Relaxed surfaces of Ba3CaZn2 (P4mm)

Miller indices refer to the conventional cell with roughly a = 4.0 Å, c = 14.3 Å. A slab's termination, or an adsorbate's site, needn't be the most stable one. Unless it was free, the lattice is the bulk crystal's, which may come from another functional.

A (001) slab (3 Ba, 1 Ca and 2 Zn atoms), relaxed in PBEsol with the first 2 atoms held:
6
Lattice="3.9631 0 0 0 3.9631 0 0 0 26.315" pbc="T T F"
Ca 1.982 1.982 11.461
Ba 0 0 14.625
Ba 1.982 1.982 7.912
Zn 0 0 9.892
Zn 1.982 1.982 16.554
Ba 0 0 18.378

A (110) slab (15 Ba, 5 Ca and 10 Zn atoms), relaxed in PBEsol:
30
Lattice="5.6047 0 0 0 14.1532 0 0 0 27.0094" pbc="T T F"
Ba 0 3.766 7.611
Ba 2.802 7.556 7.75
Ba 0 14.006 7.758
Zn 2.802 1.811 8.015
Zn 0 9.621 8.243
Ca 2.802 11.122 8.434
Zn 0 1.969 10.444
Ba 2.802 3.849 10.588
Ba 0 7.298 10.662
Ba 2.802 0.116 10.776
Zn 2.802 9.238 10.754
Ca 0 10.979 10.934
Ba 0 0.103 13.505
Zn 2.802 2.06 13.505
Ba 0 3.811 13.505
Ba 2.802 7.272 13.505
Zn 0 9.258 13.505
Ca 2.802 10.906 13.505
Ca 0 10.979 16.075
Ba 2.802 0.116 16.234
Ba 0 7.298 16.347
Zn 2.802 9.238 16.255
Ba 2.802 3.849 16.421
Zn 0 1.969 16.566
Ca 2.802 11.122 18.575
Zn 0 9.621 18.766
Zn 2.802 1.811 18.994
Ba 2.802 7.556 19.259
Ba 0 14.006 19.251
Ba 0 3.766 19.399

A (103) slab (15 Ba, 5 Ca and 10 Zn atoms), relaxed in PBEsol with the first 6 atoms held:
30
Lattice="3.9631 0 0 0 18.4843 0 0 0 28.7609" pbc="T T F"
Ca 1.982 7.135 14.048
Ba 0 16.284 13.969
Zn 1.982 13.568 14.276
Zn 0 4.697 14.587
Ba 0 10.832 14.566
Ba 1.982 1.86 14.792
Ba 0 2.889 7.811
Ca 1.982 11.902 8.185
Ba 0 16.116 8.378
Zn 1.982 0.354 8.526
Ba 1.982 7.181 8.65
Zn 0 9.841 9.131
Ba 0 0.432 11.066
Zn 1.982 16.185 11.137
Ca 1.982 9.649 11.332
Zn 0 7.236 11.496
Ba 0 13.409 11.478
Ba 1.982 4.434 11.653
Ca 1.982 4.549 17.145
Ba 0 13.658 17.103
Zn 1.982 10.91 17.444
Ba 0 8.186 17.476
Zn 0 2.1 17.593
Ba 1.982 17.733 17.58
Ca 1.982 1.963 19.995
Zn 1.982 8.253 20.011
Zn 0 17.972 20.09
Ba 0 10.956 20.191
Ba 0 5.706 20.703
Ba 1.982 15.428 20.868

A (106) slab (18 Ba, 6 Ca and 12 Zn atoms), relaxed in PBEsol with the first 16 atoms held:
36
Lattice="3.9631 0 0 0 27.672 0 0 0 29.9031" pbc="T T F"
Ba 0 7.236 12.665
Zn 0 25.701 12.694
Ca 1.982 0.509 12.987
Zn 1.982 9.914 13.291
Ba 0 12.58 13.895
Ba 1.982 19.549 13.981
Ba 0 3.83 14.692
Zn 0 22.295 14.721
Ca 1.982 24.776 15.014
Zn 1.982 6.509 15.318
Ba 0 9.174 15.922
Ba 1.982 16.143 16.008
Ba 0 0.425 16.719
Zn 0 18.89 16.748
Ca 1.982 21.37 17.041
Zn 1.982 3.103 17.345
Ba 1.982 2.493 8.014
Ca 1.982 6.945 9.026
Zn 0 4.755 9.374
Ba 1.982 26.456 9.882
Zn 0 1.441 10.611
Ba 0 10.748 10.57
Ca 1.982 3.772 11.328
Zn 1.982 13.351 11.454
Ba 0 15.988 11.732
Ba 1.982 22.995 11.969
Ba 0 5.733 17.934
Ba 1.982 12.859 18.198
Zn 0 15.548 18.467
Ba 0 24.64 18.536
Ca 1.982 18.012 19.03
Zn 1.982 27.224 19.426
Ba 0 2.214 19.979
Ba 0 21.248 20.844
Zn 1.982 23.834 20.918
Ba 0 26.245 21.947

A (105) slab (15 Ba, 5 Ca and 10 Zn atoms), relaxed in PBEsol with the first 12 atoms held:
30
Lattice="3.9631 0 0 0 24.351 0 0 0 27.8117" pbc="T T F"
Ba 0 8.223 12.221
Ba 1.982 20.603 12.507
Zn 1.982 10.944 12.622
Ba 0 13.651 13.001
Zn 0 23.401 13.016
Ca 1.982 1.546 13.101
Ba 0 4.998 14.524
Ba 1.982 17.378 14.81
Zn 1.982 7.719 14.925
Ba 0 10.426 15.305
Zn 0 20.176 15.319
Ca 1.982 22.672 15.405
Ba 1.982 3.058 7.978
Ca 1.982 7.603 8.622
Zn 0 5.438 9.125
Ba 0 11.539 9.842
Ba 1.982 23.88 10.164
Zn 1.982 14.207 10.503
Ba 0 16.858 10.557
Zn 0 2.238 10.656
Ca 1.982 4.639 11.167
Ba 0 1.726 16.619
Zn 1.982 4.379 17.315
Ba 1.982 14.308 17.281
Zn 0 17.007 17.313
Ba 0 7.079 17.627
Ca 1.982 19.506 17.666
Zn 1.982 1.124 19.062
Ba 0 22.893 19.205
Ba 0 3.604 19.904

A (107) slab (18 Ba, 6 Ca and 12 Zn atoms), relaxed in PBEsol with the first 18 atoms held:
36
Lattice="3.9631 0 0 0 31.1435 0 0 0 29.6691" pbc="T T F"
Zn 0 28.384 12.419
Ba 0 15.212 12.764
Ca 1.982 30.84 12.873
Ba 0 6.429 12.99
Ba 1.982 22.161 13.303
Zn 1.982 9.061 13.789
Zn 0 24.853 14.22
Ba 0 11.682 14.565
Ca 1.982 27.309 14.674
Ba 0 2.899 14.791
Ba 1.982 18.631 15.104
Zn 1.982 5.531 15.59
Zn 0 21.323 16.021
Ba 0 8.152 16.366
Ca 1.982 23.779 16.475
Ba 0 30.512 16.592
Ba 1.982 15.1 16.905
Zn 1.982 2.001 17.391
Ba 1.982 2.023 8.05
Ca 1.982 6.392 9.342
Zn 0 4.189 9.567
Ba 1.982 29.329 9.66
Zn 0 0.786 10.566
Ba 0 10.064 11.135
Ca 1.982 3.062 11.441
Ba 1.982 25.75 11.528
Zn 1.982 12.601 12.214
Zn 0 17.805 17.474
Ba 0 4.57 18.142
Ca 1.982 20.262 18.231
Ba 0 26.944 18.179
Zn 1.982 29.463 19.234
Ba 0 0.939 19.962
Ba 0 23.386 20.251
Zn 1.982 25.962 20.492
Ba 0 28.301 21.68

A (104) slab (15 Ba, 5 Ca and 10 Zn atoms), relaxed in PBEsol with the first 12 atoms held:
30
Lattice="3.9631 0 0 0 21.2512 0 0 0 27.6029" pbc="T T F"
Ba 0 9.422 11.597
Zn 1.982 12.171 11.7
Ba 0 14.903 11.785
Ca 1.982 2.88 13.196
Ba 1.982 18.804 13.179
Zn 0 0.39 13.381
Ba 0 6.466 14.236
Zn 1.982 9.215 14.34
Ba 0 11.946 14.424
Ba 1.982 15.847 15.818
Ca 1.982 21.175 15.835
Zn 0 18.685 16.021
Ba 1.982 3.772 7.939
Ca 1.982 8.388 8.087
Zn 0 6.269 8.787
Ba 0 12.448 8.872
Ba 0 17.806 9.018
Zn 1.982 15.167 9.257
Ba 1.982 0.529 10.491
Zn 0 3.318 10.7
Ca 1.982 5.759 10.923
Ba 0 3.445 16.679
Zn 1.982 6.17 17.07
Ba 0 8.936 17.125
Zn 0 15.762 18.333
Ca 1.982 18.279 18.426
Ba 1.982 13.073 18.604
Zn 1.982 3.142 19.187
Ba 0 0.576 19.578
Ba 0 5.708 19.726

A (108) slab (21 Ba, 7 Ca and 14 Zn atoms), relaxed in PBEsol with the first 25 atoms held:
42
Lattice="3.9631 0 0 0 34.7205 0 0 0 31.056" pbc="T T F"
Zn 0 31.34 12.187
Zn 1.982 11.973 12.552
Ba 1.982 25.08 12.746
Ca 1.982 33.769 12.767
Ba 0 5.767 13.233
Ba 0 14.55 13.463
Zn 0 27.721 13.802
Zn 1.982 8.354 14.168
Ba 1.982 21.461 14.362
Ca 1.982 30.15 14.383
Ba 0 2.148 14.849
Ba 0 10.931 15.079
Zn 0 24.102 15.418
Zn 1.982 4.735 15.783
Ba 1.982 17.842 15.977
Ca 1.982 26.532 15.998
Ba 0 33.25 16.464
Ba 0 7.312 16.694
Zn 0 20.483 17.033
Zn 1.982 1.116 17.399
Ba 1.982 14.223 17.593
Ca 1.982 22.913 17.614
Ba 0 29.631 18.08
Ba 0 3.693 18.31
Zn 0 16.865 18.649
Ba 1.982 1.581 8.063
Ba 1.982 32.416 9.485
Ca 1.982 5.878 9.567
Zn 0 3.671 9.679
Zn 0 0.243 10.52
Ba 1.982 28.741 11.146
Ca 1.982 2.473 11.505
Ba 0 9.434 11.537
Zn 1.982 32.193 19.073
Ca 1.982 19.373 19.221
Ba 0 25.997 19.473
Ba 0 0.03 19.91
Zn 1.982 28.448 20.663
Ba 0 22.357 21.413
Ba 0 31.009 21.557
Zn 1.982 24.907 21.737
Ba 0 27.163 23.052

A (213) slab (21 Ba, 7 Ca and 14 Zn atoms), relaxed in PBEsol with the first 18 atoms held:
42
Lattice="8.8618 0 0 -1.7724 15.119 0 0 0 26.2047" pbc="T T F"
Ba 0 12.823 11.218
Ca 0.886 5.149 11.261
Zn 2.659 14.897 11.386
Ba 7.089 1.876 11.545
Zn 3.545 6.884 11.556
Ba 6.203 9.106 11.668
Ca 6.203 5.772 12.92
Ba 5.317 13.447 12.877
Zn 0.886 0.401 13.045
Ba 3.545 2.499 13.204
Zn 0 7.507 13.215
Ba 2.659 9.729 13.327
Ba 1.772 14.07 14.537
Ca 2.659 6.396 14.58
Zn 6.203 1.024 14.704
Ba 0 3.122 14.863
Zn 5.317 8.13 14.875
Ba -0.886 10.352 14.986
Ba 7.327 12.044 7.582
Ba 5.581 0.563 8.113
Ca 8.069 4.46 8.104
Ba 4.732 7.675 8.233
Zn 1.171 13.698 8.379
Zn 2.097 5.537 8.607
Ba 3.604 12.006 9.582
Ba 1.702 1.293 9.654
Ba 0.831 8.431 9.759
Zn 6.188 14.167 9.802
Ca 4.567 4.411 9.886
Zn 7.057 6.29 10.138
Ca -0.737 6.813 16.162
Zn 2.643 1.761 16.268
Zn 1.671 8.765 16.299
Ba -1.71 14.705 16.432
Ba 5.244 3.911 16.463
Ba 4.102 11.124 16.8
Zn 6.347 8.892 17.234
Zn 7.696 2.303 17.705
Ca 3.851 7.462 17.855
Ba 5.017 0.354 17.993
Ba 1.545 3.928 18.493
Ba 0.076 9.999 18.83

A (106) slab (18 Ba, 6 Ca and 12 Zn atoms), relaxed in PBEsol with the first 14 atoms held:
36
Lattice="3.9631 0 0 0 27.672 0 0 0 27.8761" pbc="T T F"
Ba 0 15.985 11.868
Ba 1.982 22.954 11.954
Ba 0 7.236 12.665
Zn 0 25.701 12.694
Ca 1.982 0.509 12.987
Zn 1.982 9.914 13.291
Ba 0 12.58 13.895
Ba 1.982 19.549 13.981
Ba 0 3.83 14.692
Zn 0 22.295 14.721
Ca 1.982 24.776 15.014
Zn 1.982 6.509 15.318
Ba 0 9.174 15.922
Ba 1.982 16.143 16.008
Ba 1.982 2.453 8.02
Ba 0 14.298 8.539
Ca 1.982 6.893 9.012
Zn 0 4.715 9.376
Zn 1.982 16.809 9.465
Ba 0 19.425 9.711
Ba 1.982 26.415 9.892
Zn 0 1.401 10.615
Ba 0 10.666 10.585
Zn 1.982 13.36 11.106
Ca 1.982 3.737 11.334
Ba 0 0.384 16.492
Zn 0 18.897 16.701
Ca 1.982 21.393 17.008
Zn 1.982 2.959 17.404
Ba 0 5.623 17.952
Ba 1.982 12.968 18.243
Zn 0 15.681 18.493
Ba 0 24.615 18.817
Zn 1.982 27.206 18.863
Ca 1.982 18.138 18.979
Ba 0 1.951 19.913

A (1 0 11) slab (27 Ba, 9 Ca and 18 Zn atoms), relaxed in PBEsol with the first 34 atoms held:
54
Lattice="3.9631 0 0 0 45.8341 0 0 0 31.3082" pbc="T T F"
Zn 1.982 14.381 12.44
Ba 0 8.138 12.461
Ca 1.982 43.572 12.511
Ba 1.982 31.164 12.795
Zn 0 37.448 12.9
Ba 0 16.847 13.618
Ba 0 4.369 13.684
Zn 1.982 10.612 13.664
Ca 1.982 39.802 13.734
Ba 1.982 27.394 14.019
Zn 0 33.679 14.124
Ba 0 13.078 14.842
Ba 0 0.599 14.908
Zn 1.982 6.842 14.887
Ca 1.982 36.033 14.958
Ba 1.982 23.625 15.243
Zn 0 29.909 15.348
Zn 1.982 3.073 16.111
Ba 0 9.308 16.065
Ba 0 42.664 16.132
Ca 1.982 32.263 16.182
Ba 1.982 19.855 16.466
Zn 0 26.14 16.572
Ba 0 5.539 17.289
Zn 1.982 45.138 17.335
Ca 1.982 28.494 17.406
Ba 0 38.894 17.356
Ba 1.982 16.086 17.69
Zn 0 22.37 17.796
Ba 0 1.769 18.513
Ca 1.982 24.724 18.63
Ba 0 35.125 18.579
Zn 1.982 41.368 18.559
Zn 0 18.601 19.019
Ba 1.982 0.757 8.095
Ba 1.982 42.581 9.082
Zn 0 2.656 9.927
Ca 1.982 4.855 10.054
Ba 1.982 38.738 10.355
Zn 0 44.991 10.399
Ba 0 11.985 11.256
Ca 1.982 1.267 11.611
Ba 1.982 34.952 11.602
Zn 0 41.218 11.597
Ba 0 31.347 19.577
Ba 0 43.809 19.701
Ca 1.982 21.083 19.83
Zn 1.982 37.559 19.84
Ba 0 40.009 20.937
Zn 1.982 33.659 21.017
Ba 0 27.474 21.096
Zn 1.982 29.982 21.685
Ba 0 36.11 22.181
Ba 0 32.101 23.24

A (312) slab (27 Ba, 9 Ca and 18 Zn atoms), relaxed in PBEsol with the first 22 atoms held:
54
Lattice="12.5325 0 0 5.013 14.3735 0 0 0 26.635" pbc="T T F"
Ba 6.266 1.099 11.269
Ba 8.773 7.939 11.331
Zn 5.013 13.593 11.602
Zn 2.506 5.93 11.687
Ba 11.279 11.74 11.93
Ca 8.773 4.433 11.952
Ba 2.506 1.317 12.503
Ba 5.013 8.158 12.565
Zn 13.786 13.812 12.836
Zn 11.279 6.148 12.921
Ca 5.013 4.651 13.186
Ba 7.519 11.959 13.164
Ba 11.279 1.536 13.737
Ba 13.786 8.376 13.799
Zn 10.026 14.03 14.07
Zn 7.519 6.367 14.155
Ca 13.786 4.87 14.42
Ba 16.292 12.177 14.398
Ba 7.519 1.754 14.972
Ba 10.026 8.595 15.033
Zn 6.266 14.249 15.304
Zn 3.76 6.585 15.389
Ba 11.564 4.39 7.022
Ba 8.818 0.319 7.968
Ca 7.708 4.414 8.54
Zn 14.092 5.269 8.814
Ba 4.089 7.371 8.778
Ba 0.649 0.914 8.929
Ba 6.557 11.265 9.377
Zn 10.194 2.743 9.564
Zn 10.322 5.494 9.675
Ca 3.894 3.807 9.754
Ba 12.6 7.78 10.055
Zn 8.645 13.57 10.403
Zn 6.185 5.713 10.705
Ba 15.148 11.563 10.671
Zn 10.239 0.496 10.853
Ca 12.567 4.135 11.05
Ca 10.052 4.922 15.485
Ba 12.619 12.48 15.664
Ba 3.704 1.957 16.163
Zn 12.523 6.698 16.412
Ba 6.095 8.825 16.38
Zn 9.975 0.34 16.555
Ca 6.124 5.077 16.671
Ba 8.751 12.576 16.964
Zn 8.474 6.735 17.161
Ba 12.493 2.368 17.388
Zn 6.232 0.425 17.529
Ba 14.575 9.093 17.488
Ca 2.433 5.474 17.837
Ba 4.599 12.926 18.135
Ba 8.6 2.368 18.762
Ba 10.943 6.503 19.131

A (105) slab (15 Ba, 5 Ca and 10 Zn atoms), relaxed in PBEsol with the first 8 atoms held:
30
Lattice="3.9631 0 0 0 24.351 0 0 0 25.8942" pbc="T T F"
Ca 1.982 14.446 11.084
Ba 0 17.898 12.507
Ba 1.982 5.926 12.793
Zn 1.982 20.619 12.908
Zn 0 8.725 13.302
Ba 0 23.325 13.288
Ca 1.982 11.221 13.387
Ba 0 14.673 14.81
Ba 0 0.325 7.887
Ba 1.982 12.488 8.097
Zn 1.982 2.862 8.645
Ba 0 5.462 8.567
Ca 1.982 17.314 8.804
Zn 0 15.031 8.949
Ba 0 21.178 10.16
Ba 1.982 9.178 10.459
Zn 1.982 23.919 10.497
Zn 0 11.934 10.864
Ba 0 2.255 11.106
Ba 1.982 2.766 14.921
Zn 1.982 17.362 15.355
Zn 0 5.526 15.523
Ca 1.982 8.04 15.651
Ba 0 20.094 15.652
Ba 0 11.427 17.197
Zn 1.982 14.073 17.276
Zn 0 2.485 17.437
Ba 1.982 24.156 17.514
Ca 1.982 4.912 17.824
Ba 0 16.657 17.983

A (104) slab (15 Ba, 5 Ca and 10 Zn atoms), relaxed in PBEsol with the first 12 atoms held:
30
Lattice="3.9631 0 0 0 21.2512 0 0 0 28.1423" pbc="T T F"
Ba 1.982 6.421 12.121
Ca 1.982 11.749 12.138
Zn 0 9.259 12.324
Ba 0 15.335 13.179
Zn 1.982 18.084 13.282
Ba 0 20.815 13.367
Ba 1.982 3.465 14.761
Ca 1.982 8.793 14.778
Zn 0 6.302 14.963
Ba 0 12.378 15.818
Zn 1.982 15.127 15.922
Ba 0 17.859 16.006
Ba 0 0.382 7.906
Ba 0 5.482 8.035
Zn 1.982 2.945 8.46
Ba 1.982 9.45 9.399
Ca 1.982 14.386 9.571
Zn 0 12.116 9.962
Ba 0 18.359 10.486
Zn 1.982 21.118 10.563
Ba 0 2.599 10.963
Ba 1.982 0.531 17.138
Ca 1.982 5.861 17.383
Zn 0 3.351 17.496
Zn 1.982 12.097 18.346
Ba 0 9.426 18.528
Ba 0 14.83 18.732
Zn 0 0.516 19.67
Ca 1.982 2.953 19.839
Ba 1.982 19.125 20.062

A (109) slab (21 Ba, 7 Ca and 14 Zn atoms), relaxed in PBEsol with the first 25 atoms held:
42
Lattice="3.9631 0 0 0 38.3734 0 0 0 30.6897" pbc="T T F"
Ba 1.982 28.218 12.285
Ca 1.982 36.899 12.672
Zn 1.982 11.447 13.001
Ba 0 5.218 13.42
Zn 0 30.813 13.451
Ba 1.982 24.534 13.747
Ba 0 13.983 14.019
Ca 1.982 33.215 14.133
Zn 1.982 7.764 14.463
Ba 0 1.534 14.882
Zn 0 27.129 14.913
Ba 1.982 20.851 15.209
Ba 0 10.3 15.481
Ca 1.982 29.531 15.595
Zn 1.982 4.08 15.924
Ba 0 36.224 16.343
Zn 0 23.445 16.375
Ba 1.982 17.167 16.67
Ba 0 6.616 16.943
Ca 1.982 25.848 17.057
Zn 1.982 0.396 17.386
Zn 0 19.761 17.836
Ba 0 32.54 17.805
Ba 0 2.932 18.405
Ca 1.982 22.164 18.518
Ba 1.982 1.271 8.076
Ba 1.982 35.698 9.31
Zn 0 3.281 9.786
Ca 1.982 5.491 9.766
Zn 0 38.191 10.474
Ba 1.982 31.94 10.826
Ca 1.982 2.001 11.555
Ba 0 8.955 11.863
Zn 0 34.494 11.909
Zn 1.982 35.056 18.909
Ba 0 28.839 19.051
Ba 0 37.573 19.85
Zn 1.982 31.243 20.342
Ba 0 25.101 20.794
Zn 1.982 27.635 21.258
Ba 0 33.766 21.337
Ba 0 29.846 22.667
